Relaxed surfaces of DyPt2Ge2 (I4/mmm)

Miller indices refer to the conventional cell with roughly a = 4.4 Å, c = 9.9 Å. A slab's termination, or an adsorbate's site, needn't be the most stable one. Unless it was free, the lattice is the bulk crystal's, which may come from another functional.

A (103) slab (3 Dy, 6 Ge and 6 Pt atoms), relaxed in RPBE with the first 5 atoms held:
15
Lattice="4.4056 0 0 -2.2028 8.274 0 0 0 21.9676" pbc="T T F"
Pt 0 6.253 10.321
Ge 0 3.74 10.646
Dy 2.203 1.237 10.984
Ge 2.203 7.007 11.321
Pt 2.203 4.494 11.647
Ge 0.003 7.029 7.838
Pt 2.206 1.358 8.168
Ge 0.003 2.454 8.307
Dy 2.203 4.787 8.618
Pt 2.206 7.903 8.855
Pt -0.003 2.844 13.112
Dy 0 5.96 13.35
Ge -0.003 0.019 13.661
Pt 2.199 1.115 13.8
Ge 2.2 3.719 14.13

A (103) slab (3 Dy, 6 Ge and 6 Pt atoms), relaxed in RPBE with the first 8 atoms held:
15
Lattice="4.4056 0 0 -2.2028 8.274 0 0 0 21.9676" pbc="T T F"
Ge 0.003 7.029 6.588
Pt 2.206 1.358 6.918
Ge 0.003 2.454 7.057
Dy 2.203 4.787 7.368
Pt 2.206 7.903 7.605
Pt 0 6.253 9.071
Ge 0 3.74 9.396
Dy 2.203 1.237 9.734
Ge 2.203 7.042 10.077
Pt 2.203 4.373 10.476
Pt -0.002 2.846 11.876
Dy 0 5.941 12.084
Ge -0.002 0.011 12.425
Pt 2.201 1.107 12.565
Ge 2.201 3.687 12.954

A (103) slab with C added as an adsorbate (1 C, 6 Dy, 12 Ge and 12 Pt atoms), relaxed in RPBE with the first 16 atoms held:
31
Lattice="2.2028 8.274 0 -8.8111 0 0 0 0 21.9676" pbc="T T F"
Ge -4.402 7.029 6.588
Ge 0.003 7.029 6.588
Pt -6.605 1.358 6.918
Pt -2.199 1.358 6.918
Ge -4.402 2.454 7.057
Ge 0.003 2.454 7.057
Dy -6.608 4.787 7.368
Dy -2.202 4.787 7.368
Pt -6.605 7.903 7.605
Pt -2.199 7.903 7.605
Pt -4.406 6.253 9.071
Pt 0 6.253 9.071
Ge -4.406 3.74 9.396
Ge 0 3.74 9.396
Dy -6.608 1.237 9.734
Dy -2.203 1.237 9.734
Ge -6.603 7.053 10.026
Ge -2.212 7.113 10.038
Pt -2.2 4.091 10.414
Pt -6.609 4.32 10.453
Pt -0.062 2.81 11.958
Pt -4.371 2.94 11.952
Dy -4.493 5.963 12.129
Dy 0.063 6.032 12.118
Ge 0.007 0.194 12.272
Pt -2.342 0.963 12.55
Pt -6.517 1.072 12.6
Ge -2.252 8.015 12.796
C -2.215 6.004 12.857
Ge -6.656 3.625 12.953
Ge -2.17 3.966 13.009

A (103) slab with C added as an adsorbate (1 C, 6 Dy, 12 Ge and 12 Pt atoms), relaxed in RPBE with the first 16 atoms held:
31
Lattice="2.2028 8.274 0 -8.8111 0 0 0 0 21.9676" pbc="T T F"
Ge -4.402 7.029 6.588
Ge 0.003 7.029 6.588
Pt -6.605 1.358 6.918
Pt -2.199 1.358 6.918
Ge -4.402 2.454 7.057
Ge 0.003 2.454 7.057
Dy -6.608 4.787 7.368
Dy -2.202 4.787 7.368
Pt -6.605 7.903 7.605
Pt -2.199 7.903 7.605
Pt -4.406 6.253 9.071
Pt 0 6.253 9.071
Ge -4.406 3.74 9.396
Ge 0 3.74 9.396
Dy -6.608 1.237 9.734
Dy -2.203 1.237 9.734
Ge -6.611 7.065 9.999
Ge -2.197 7.008 10.093
Pt -2.214 4.3 10.488
Pt -6.607 4.387 10.558
Pt -4.423 2.666 11.739
Pt -0.03 2.711 11.774
Dy -4.43 5.967 12.155
Dy 0.033 5.952 12.157
Ge -0.028 0.125 12.284
Pt -6.555 0.941 12.57
Pt -2.279 1.012 12.605
Ge -2.192 8.078 12.575
C -6.599 5.347 12.762
Ge -2.225 3.558 12.909
Ge -6.65 3.44 13.028

A (103) slab (6 Dy, 12 Ge and 12 Pt atoms), relaxed in RPBE with the first 16 atoms held:
30
Lattice="2.2028 8.274 0 -8.8111 0 0 0 0 21.9676" pbc="T T F"
Ge -4.402 7.029 6.588
Ge 0.003 7.029 6.588
Pt -6.605 1.358 6.918
Pt -2.199 1.358 6.918
Ge -4.402 2.454 7.057
Ge 0.003 2.454 7.057
Dy -6.608 4.787 7.368
Dy -2.202 4.787 7.368
Pt -6.605 7.903 7.605
Pt -2.199 7.903 7.605
Pt -4.406 6.253 9.071
Pt 0 6.253 9.071
Ge -4.406 3.74 9.396
Ge 0 3.74 9.396
Dy -6.608 1.237 9.734
Dy -2.203 1.237 9.734
Ge -6.609 7.047 10.073
Ge -2.202 7.055 10.083
Pt -6.61 4.378 10.48
Pt -2.202 4.379 10.471
Pt 0.006 2.831 11.879
Pt -4.401 2.862 11.864
Dy -4.396 5.929 12.087
Dy -0.011 5.939 12.089
Ge 0.004 0.076 12.37
Ge -2.2 8.224 12.495
Pt -6.57 1.109 12.561
Pt -2.235 1.109 12.562
Ge -6.611 3.695 12.958
Ge -2.187 3.694 12.953

A (103) slab with CH3 added as an adsorbate (1 C, 6 Dy, 12 Ge, 3 H and 12 Pt atoms), relaxed in RPBE with the first 16 atoms held:
34
Lattice="2.2028 8.274 0 -8.8111 0 0 0 0 21.9676" pbc="T T F"
Ge -4.402 7.029 6.588
Ge 0.003 7.029 6.588
Pt -6.605 1.358 6.918
Pt -2.199 1.358 6.918
Ge -4.402 2.454 7.057
Ge 0.003 2.454 7.057
Dy -6.608 4.787 7.368
Dy -2.202 4.787 7.368
Pt -6.605 7.903 7.605
Pt -2.199 7.903 7.605
Pt -4.406 6.253 9.071
Pt 0 6.253 9.071
Ge -4.406 3.74 9.396
Ge 0 3.74 9.396
Dy -6.608 1.237 9.734
Dy -2.203 1.237 9.734
Ge -2.203 6.997 10.054
Ge -6.607 7.07 10.074
Pt -6.607 4.291 10.495
Pt -2.205 4.347 10.647
Pt -4.408 2.762 11.907
Pt 0.001 2.87 11.913
Dy -4.516 5.944 12.034
Dy 0.119 5.945 12.038
Ge -4.435 0.097 12.269
Pt -2.117 0.967 12.565
Pt -6.7 1.085 12.571
Ge -6.576 8.062 12.665
Ge -2.233 3.457 12.994
Ge -6.573 3.652 12.992
C -2.211 4.195 14.879
H -2.016 5.277 14.894
H -3.184 3.997 15.347
H -1.422 3.68 15.441

A (103) slab with CH3 added as an adsorbate (1 C, 6 Dy, 12 Ge, 3 H and 12 Pt atoms), relaxed in RPBE with the first 16 atoms held:
34
Lattice="2.2028 8.274 0 -8.8111 0 0 0 0 21.9676" pbc="T T F"
Ge -4.402 7.029 6.588
Ge 0.003 7.029 6.588
Pt -6.605 1.358 6.918
Pt -2.199 1.358 6.918
Ge -4.402 2.454 7.057
Ge 0.003 2.454 7.057
Dy -6.608 4.787 7.368
Dy -2.202 4.787 7.368
Pt -6.605 7.903 7.605
Pt -2.199 7.903 7.605
Pt -4.406 6.253 9.071
Pt 0 6.253 9.071
Ge -4.406 3.74 9.396
Ge 0 3.74 9.396
Dy -6.608 1.237 9.734
Dy -2.203 1.237 9.734
Ge -2.201 7.042 10.08
Ge -6.609 7.137 10.089
Pt -6.612 4.411 10.433
Pt -2.198 4.389 10.5
Pt -4.388 2.829 11.834
Pt 0.014 2.869 11.843
Dy -4.485 5.984 12.081
Dy 0.089 5.95 12.086
Ge -4.394 0.181 12.269
Pt -6.699 1.103 12.567
Pt -2.081 1.08 12.56
Ge -6.56 3.687 12.921
Ge -2.217 3.655 12.958
Ge -6.59 8.178 13.214
C -6.593 8.21 15.265
H 0.015 0.975 15.618
H -5.699 7.698 15.645
H 1.321 7.699 15.64

A (103) slab with H added as an adsorbate (6 Dy, 12 Ge, 1 H and 12 Pt atoms), relaxed in RPBE with the first 16 atoms held:
31
Lattice="2.2028 8.274 0 -8.8111 0 0 0 0 21.9676" pbc="T T F"
Ge -4.402 7.029 6.588
Ge 0.003 7.029 6.588
Pt -6.605 1.358 6.918
Pt -2.199 1.358 6.918
Ge -4.402 2.454 7.057
Ge 0.003 2.454 7.057
Dy -6.608 4.787 7.368
Dy -2.202 4.787 7.368
Pt -6.605 7.903 7.605
Pt -2.199 7.903 7.605
Pt -4.406 6.253 9.071
Pt 0 6.253 9.071
Ge -4.406 3.74 9.396
Ge 0 3.74 9.396
Dy -6.608 1.237 9.734
Dy -2.203 1.237 9.734
Ge -6.606 7.051 10.047
Ge -2.202 7.018 10.083
Pt -2.214 4.35 10.511
Pt -6.601 4.37 10.486
Pt -4.397 2.836 11.853
Pt -0.001 2.975 11.935
Dy -4.504 5.957 12.129
Dy 0.099 6.012 12.111
Ge -4.391 0.03 12.382
Ge 0 0.126 12.374
Pt -6.597 1.111 12.551
Pt -2.199 1.156 12.559
Ge -6.582 3.676 12.986
Ge -2.216 3.759 13.016
H -6.621 6.698 13.089

A (103) slab with H added as an adsorbate (6 Dy, 12 Ge, 1 H and 12 Pt atoms), relaxed in RPBE with the first 16 atoms held:
31
Lattice="2.2028 8.274 0 -8.8111 0 0 0 0 21.9676" pbc="T T F"
Ge -4.402 7.029 6.588
Ge 0.003 7.029 6.588
Pt -6.605 1.358 6.918
Pt -2.199 1.358 6.918
Ge -4.402 2.454 7.057
Ge 0.003 2.454 7.057
Dy -6.608 4.787 7.368
Dy -2.202 4.787 7.368
Pt -6.605 7.903 7.605
Pt -2.199 7.903 7.605
Pt -4.406 6.253 9.071
Pt 0 6.253 9.071
Ge -4.406 3.74 9.396
Ge 0 3.74 9.396
Dy -6.608 1.237 9.734
Dy -2.203 1.237 9.734
Ge -6.608 7.05 10.034
Ge -2.196 7.035 10.101
Pt -6.609 4.265 10.426
Pt -2.213 4.41 10.501
Pt -4.407 2.884 11.863
Pt 0.006 2.93 11.94
Dy -4.59 5.981 12.149
Dy 0.19 6.022 12.135
Ge -0.009 0.28 12.203
Ge -2.149 8.187 12.493
Pt -6.517 1.037 12.554
Pt -2.256 1.185 12.574
Ge -6.6 3.618 12.973
Ge -2.199 3.767 12.991
H -6.613 5.998 13.138

A (103) slab with H added as an adsorbate (6 Dy, 12 Ge, 1 H and 12 Pt atoms), relaxed in RPBE with the first 16 atoms held:
31
Lattice="2.2028 8.274 0 -8.8111 0 0 0 0 21.9676" pbc="T T F"
Ge -4.402 7.029 6.588
Ge 0.003 7.029 6.588
Pt -6.605 1.358 6.918
Pt -2.199 1.358 6.918
Ge -4.402 2.454 7.057
Ge 0.003 2.454 7.057
Dy -6.608 4.787 7.368
Dy -2.202 4.787 7.368
Pt -6.605 7.903 7.605
Pt -2.199 7.903 7.605
Pt -4.406 6.253 9.071
Pt 0 6.253 9.071
Ge -4.406 3.74 9.396
Ge 0 3.74 9.396
Dy -6.608 1.237 9.734
Dy -2.203 1.237 9.734
Ge -6.604 6.937 10.078
Ge -2.207 7.191 10.059
Pt -2.202 4.647 10.243
Pt -6.607 4.264 10.562
Pt -4.509 2.626 11.857
Pt 0.072 2.628 11.852
Dy -0.016 5.818 12.07
Dy -4.386 5.873 12.113
Ge 2.105 8.259 12.322
Ge -2.149 8.27 12.431
Pt -2.218 1.12 12.604
Ge -2.219 3.656 12.656
Pt -6.646 0.785 12.865
Ge -6.618 3.478 13
H -4.465 7.764 13.871
